Relaxed crystal structures

WMo2C3 (P-62m), relaxed in r2SCAN:
{"group": "P-62m", "cell": {"a": 5.043, "c": 2.824}, "sites": [["W", "1a", 0, 0, 0], ["Mo", "2c", "1/3", "2/3", 0], ["C", "3g", 0.3312, 0, 0.5]]}

WMo2N3 (P4/mmm), relaxed in r2SCAN:
{"group": "P4/mmm", "cell": {"a": 4.084, "c": 4.119}, "sites": [["W", "1c", 0.5, 0.5, 0], ["Mo", "2e", 0, 0.5, 0.5], ["N", "1b", 0, 0, 0.5], ["N", "2f", 0, 0.5, 0]]}

WMo2B3 (Cmcm), relaxed in r2SCAN:
{"group": "Cmcm", "cell": {"a": 9.455, "b": 8.483, "c": 3.086}, "sites": [["W", "4c", 0, 0.145, 0.25], ["Mo", "8g", 0.3339, 0.1442, 0.25], ["B", "4c", 0, 0.4397, 0.25], ["B", "8g", 0.3337, 0.4397, 0.25]]}

WMo2C3 (R32), relaxed in r2SCAN:
{"group": "R32", "cell": {"a": 5.043, "c": 8.471}, "sites": [["W", "3a", 0, 0, 0], ["Mo", "6c", 0, 0, 0.3336], ["C", "9e", 0.3352, 0, 0.5]]}

WMo2C3 (P-6m2), relaxed in r2SCAN:
{"group": "P-6m2", "cell": {"a": 2.912, "c": 8.471}, "sites": [["W", "1a", 0, 0, 0], ["Mo", "2g", 0, 0, 0.3338], ["C", "2h", "1/3", "2/3", 0.1667], ["C", "1d", "1/3", "2/3", 0.5]]}

WMo3BC3 (P-6m2), relaxed in r2SCAN:
{"group": "P-6m2", "cell": {"a": 5.864, "c": 2.847}, "sites": [["W", "1a", 0, 0, 0], ["Mo", "3j", 0.4978, 0.5022, 0], ["B", "1f", "2/3", "1/3", 0.5], ["C", "3k", 0.1651, 0.8349, 0.5]]}

WMo4Si3 (I4/mcm), relaxed in r2SCAN:
{"group": "I4/mcm", "cell": {"a": 9.62, "c": 4.933}, "sites": [["W", "4b", 0, 0.5, 0.25], ["Mo", "16k", 0.0761, 0.2241, 0], ["Si", "4a", 0, 0, 0.25], ["Si", "8h", 0.1678, 0.6678, 0]]}

WMo2C3 (P63/mmc), relaxed in r2SCAN:
{"group": "P6_3/mmc", "cell": {"a": 3.042, "c": 15.807}, "sites": [["W", "2c", "1/3", "2/3", 0.25], ["Mo", "4f", "1/3", "2/3", 0.0717], ["C", "2a", 0, 0, 0], ["C", "4f", "1/3", "2/3", 0.6664]]}

WMo2C3 (P4/mmm), relaxed in r2SCAN:
{"group": "P4/mmm", "cell": {"a": 4.194, "c": 4.213}, "sites": [["W", "1c", 0.5, 0.5, 0], ["Mo", "2e", 0, 0.5, 0.5], ["C", "1b", 0, 0, 0.5], ["C", "2f", 0, 0.5, 0]]}

NbN (Pm-3m), relaxed in r2SCAN:
{"group": "Pm-3m", "cell": {"a": 4.244}, "sites": [["Nb", "3c", 0, 0.5, 0.5], ["N", "3d", 0.5, 0, 0]]}
